Relaxed point defects in TiSi2O6 (C2/c)

Each is one defect in a periodic cell, named by the atoms that it adds and removes. Nearby atoms may have rearranged, and its site needn't be the most stable one. Unless it was free, the lattice is the bulk crystal's, which may come from another functional.

Al in place of one Ti atom (AlO48Si16Ti7, charge +1), loosely relaxed in r2SCAN:
72
Lattice="-9.6145 0 -0.0098 -1.8157 8.7293 4.9923 1.8157 8.7293 -4.9923" pbc="T T T"
O -4.424 8.797 -4.782
O -6.906 8.194 -4.291
Si -1.53 8.017 -3.769
Si -5.359 8.015 -3.731
Al 1.362 9.302 -3.746
O -4.848 6.486 -3.587
O 0.624 11.113 -3.508
O 0.016 8.193 -3.208
O -2.465 8.798 -2.718
O -0.531 4.303 -2.296
O -5.305 8.738 -2.295
O -0.511 13.033 -2.255
O -7.814 9.289 -1.923
O -3.038 13.625 -1.857
O -3.013 4.986 -1.837
O -7.744 6.602 -1.4
Ti -4.287 3.377 -1.282
Si -7.195 5.08 -1.269
Si -1.466 5.165 -1.315
Ti -9.125 7.815 -1.258
Si -6.319 9.439 -1.252
O -3.04 10.925 -1.349
O -5.666 2.195 -1.158
O -0.944 6.689 -1.236
Si -2.438 9.421 -1.238
Ti -4.421 12.107 -1.225
Si -1.51 13.809 -1.237
Si -7.239 13.899 -1.191
O -5.852 10.982 -1.068
O -0.959 15.33 -1.107
O -0.885 9.348 -0.673
O -5.693 13.716 -0.67
O -5.668 4.894 -0.65
O -8.196 4.306 -0.251
O -3.356 8.578 -0.217
O -8.176 13.038 -0.211
O -1.363 4.618 0.202
O -6.262 8.727 0.188
O -1.461 13.12 0.207
O -8.743 8.081 0.649
O -3.766 3.642 0.666
O -3.953 12.472 0.669
O -9.326 2.385 1.005
O -3.859 6.404 1.125
O -8.656 10.819 1.084
O -3.859 15.217 1.08
Si -2.239 3.791 1.235
Ti -5.261 5.246 1.243
Si -7.202 7.937 1.232
Ti -0.452 9.669 1.246
Si -8.111 12.339 1.237
Si -2.411 12.336 1.248
Ti -5.26 14.04 1.243
Si -8.284 3.795 1.252
Si -3.318 7.936 1.252
O -6.661 6.405 1.359
O -1.867 10.816 1.398
O -6.757 3.646 1.82
O -1.778 8.081 1.836
O -6.57 12.474 1.816
O -9.16 4.627 2.282
O -4.258 8.725 2.297
O -9.062 13.12 2.279
O -7.165 8.578 2.701
O -9.636 9.349 3.155
O -4.671 10.982 3.549
O -9.574 6.695 3.725
Ti -1.395 7.817 3.744
Si -8.083 9.42 3.722
Si -4.203 9.44 3.736
O -2.708 9.292 4.408
O -5.217 8.74 4.78

Al in place of one Ti atom (AlO48Si16Ti7, atomic moments summing to 0.8 μB), loosely relaxed in r2SCAN:
72
Lattice="-9.6145 0 -0.0098 -1.8157 8.7293 4.9923 1.8157 8.7293 -4.9923" pbc="T T T"
O -4.444 8.799 -4.784
O -6.937 8.166 -4.297
Si -1.5 8.018 -3.763
Si -5.392 8.017 -3.738
Al 1.362 9.471 -3.745
O -4.849 6.494 -3.599
O 0.149 10.879 -3.616
O 0.046 8.165 -3.205
O -2.447 8.8 -2.717
O -0.535 4.307 -2.286
O -5.334 8.716 -2.292
O -0.53 13.019 -2.275
O -7.843 9.31 -1.888
O -3.017 4.99 -1.834
O -3.028 13.676 -1.84
O -7.758 6.61 -1.392
O -2.989 10.965 -1.373
Ti -4.323 3.413 -1.263
Si -7.217 5.088 -1.26
Si -1.475 5.122 -1.261
Ti -9.138 7.816 -1.272
Si -6.332 9.468 -1.267
O -0.936 6.643 -1.155
Si -2.425 9.45 -1.247
Ti -4.384 12.142 -1.245
Si -1.49 13.816 -1.249
Si -7.231 13.853 -1.248
O -5.716 2.235 -1.136
O -5.799 10.995 -1.104
O -0.949 15.338 -1.117
O -5.679 4.947 -0.669
O -0.884 9.344 -0.669
O -5.689 13.719 -0.676
O -8.176 4.29 -0.234
O -3.363 8.639 -0.216
O -8.172 13.037 -0.223
O -1.427 4.478 0.216
O -6.266 8.782 0.191
O -1.451 13.148 0.211
O -3.884 3.711 0.674
O -8.739 8.114 0.652
O -3.939 12.491 0.666
O -8.857 2.15 1.108
O -3.87 6.458 1.118
O -8.664 10.838 1.097
O -3.859 15.225 1.09
Si -8.186 3.642 1.236
Si -2.337 3.641 1.248
Ti -5.261 5.277 1.242
Si -7.199 7.981 1.234
Si -3.324 7.983 1.25
Ti -0.454 9.669 1.247
Si -8.122 12.359 1.233
Si -2.4 12.358 1.25
Ti -5.261 14.054 1.242
O -6.656 6.456 1.365
O -1.858 10.837 1.385
O -6.64 3.711 1.811
O -1.784 8.114 1.832
O -6.584 12.49 1.818
O -9.096 4.479 2.267
O -4.257 8.784 2.293
O -9.072 13.149 2.272
O -7.159 8.637 2.7
O -9.638 9.344 3.152
O -9.586 6.644 3.638
O -4.722 10.998 3.588
Si -8.097 9.449 3.731
Ti -1.385 7.816 3.755
Si -4.19 9.47 3.751
O -2.679 9.31 4.372
O -5.188 8.718 4.776

Al in place of one Ti atom (AlO96Si32Ti15, charge -1), loosely relaxed in r2SCAN:
144
Lattice="11.4302 0 -4.9825 7.7988 -8.7293 5.0021 -7.7988 -8.7293 -5.0021" pbc="T T T"
O 4.478 -9.332 -9.284
Al 3.178 -7.828 -8.737
O 1.877 -9.331 -8.19
O -0.631 -8.679 -7.707
O 6.09 -8.786 -7.262
O 3.579 -8.126 -6.86
O 8.41 -12.485 -6.808
O 8.403 -3.762 -6.816
O 3.684 -10.843 -6.378
O 8.471 -6.481 -6.373
Ti 2.299 -9.64 -6.285
Si -0.592 -8.002 -6.253
Si 5.097 -7.989 -6.266
Ti 7.095 -14.04 -6.222
Si 4.214 -12.363 -6.24
Si 9.01 -7.999 -6.238
Ti 7.058 -5.311 -6.25
O 0.886 -10.829 -6.128
O 5.667 -6.475 -6.09
O 5.75 -12.493 -5.655
O 0.94 -8.12 -5.659
O 5.743 -3.756 -5.663
O 3.261 -13.158 -5.207
O -1.546 -8.792 -5.215
O 8.069 -8.795 -5.198
O 3.26 -4.422 -5.204
O 9.977 -13.051 -4.756
O -4.443 -8.679 -4.783
O 5.164 -8.658 -4.795
O 9.986 -4.31 -4.771
O 7.515 -13.721 -4.316
O 2.696 -9.335 -4.331
O 12.308 -9.338 -4.315
O 7.498 -4.973 -4.317
O 12.378 -15.421 -3.869
O -2.052 -10.983 -3.888
O 7.574 -10.987 -3.877
O 2.755 -6.609 -3.873
O 12.374 -6.619 -3.873
O 7.571 -2.242 -3.884
Si -1.509 -9.464 -3.755
Si 4.236 -9.462 -3.754
Ti 1.369 -7.802 -3.751
Si 9.072 -13.925 -3.72
Si 12.881 -13.927 -3.749
Si 3.299 -13.831 -3.747
Ti 6.186 -12.171 -3.744
Si 8.107 -9.465 -3.739
Si -5.413 -9.448 -3.741
Ti 10.977 -7.794 -3.734
Si -0.575 -5.102 -3.741
Si 3.298 -5.087 -3.743
Si 9.033 -5.098 -3.736
Si 12.919 -5.098 -3.733
Ti 6.183 -3.421 -3.749
Si 8.136 -0.718 -3.748
O 9.578 -15.418 -3.603
O -4.847 -10.972 -3.606
O 4.792 -10.98 -3.612
O -0.033 -6.623 -3.605
O 9.579 -6.619 -3.596
O 4.776 -2.254 -3.601
O 4.836 -13.707 -3.161
O 0.028 -9.346 -3.167
O 9.645 -9.339 -3.154
O 4.835 -4.969 -3.157
O 11.976 -13.056 -2.711
O 2.352 -13.04 -2.709
O -2.453 -8.67 -2.715
O 7.156 -8.677 -2.7
O 2.351 -4.29 -2.706
O 11.967 -4.31 -2.697
O -0.538 -13.152 -2.283
O 9.078 -13.183 -2.277
O 4.275 -8.795 -2.286
O 13.884 -8.795 -2.271
O -0.54 -4.429 -2.282
O 9.077 -4.429 -2.275
O 6.598 -12.493 -1.822
O 1.791 -8.132 -1.827
O 11.405 -8.125 -1.817
O 6.599 -3.751 -1.825
O 6.656 -15.212 -1.379
O 1.84 -10.86 -1.376
O 11.466 -10.853 -1.386
O 6.654 -6.482 -1.379
O 16.287 -6.474 -1.379
O 1.837 -2.1 -1.361
Si 12.006 -12.382 -1.262
Si 3.316 -16.731 -1.234
Ti 5.261 -14.034 -1.243
Si -1.484 -12.38 -1.224
Si 2.379 -12.386 -1.238
Si 8.143 -12.386 -1.247
Ti 0.45 -9.677 -1.25
Ti 10.072 -9.678 -1.237
Si 3.329 -8.005 -1.247
Si 7.195 -8.005 -1.239
Si 12.943 -8 -1.23
Si 16.856 -7.989 -1.202
Ti 5.262 -5.295 -1.243
Si -1.49 -3.634 -1.248
Si 2.384 -3.616 -1.244
Si 8.139 -3.615 -1.241
O 3.867 -15.212 -1.106
O -0.944 -10.851 -1.101
O 8.683 -10.86 -1.109
O 3.87 -6.483 -1.107
O 13.483 -6.481 -1.095
O -0.96 -2.114 -1.109
O 3.924 -12.494 -0.663
O -0.881 -8.124 -0.668
O 8.732 -8.133 -0.658
O 3.924 -3.752 -0.66
O 1.443 -13.182 -0.209
O 6.247 -8.795 -0.2
O 15.861 -8.785 -0.207
O 1.444 -4.429 -0.212
O 8.172 -13.04 0.224
O 3.367 -8.678 0.214
O 12.977 -8.67 0.23
O 8.172 -4.289 0.221
O 5.687 -13.707 0.675
O 10.495 -9.345 0.68
O 5.688 -4.969 0.671
O 5.73 -10.979 1.125
O 10.556 -6.623 1.118
Ti 4.337 -12.17 1.258
Si 2.415 -9.465 1.253
Si 6.287 -9.462 1.267
Si 12.032 -9.464 1.268
Ti 9.154 -7.802 1.265
Si 7.225 -5.087 1.257
Ti 4.34 -3.421 1.263
O 2.948 -10.987 1.391
O 7.768 -6.609 1.387
O 3.008 -13.721 1.829
O 7.826 -9.336 1.844
O 3.024 -4.974 1.831
O 5.359 -8.658 2.309
O 12.067 -8.792 2.728
O 9.583 -8.12 3.172
Ti 8.223 -9.641 3.797
O 6.944 -8.127 4.374
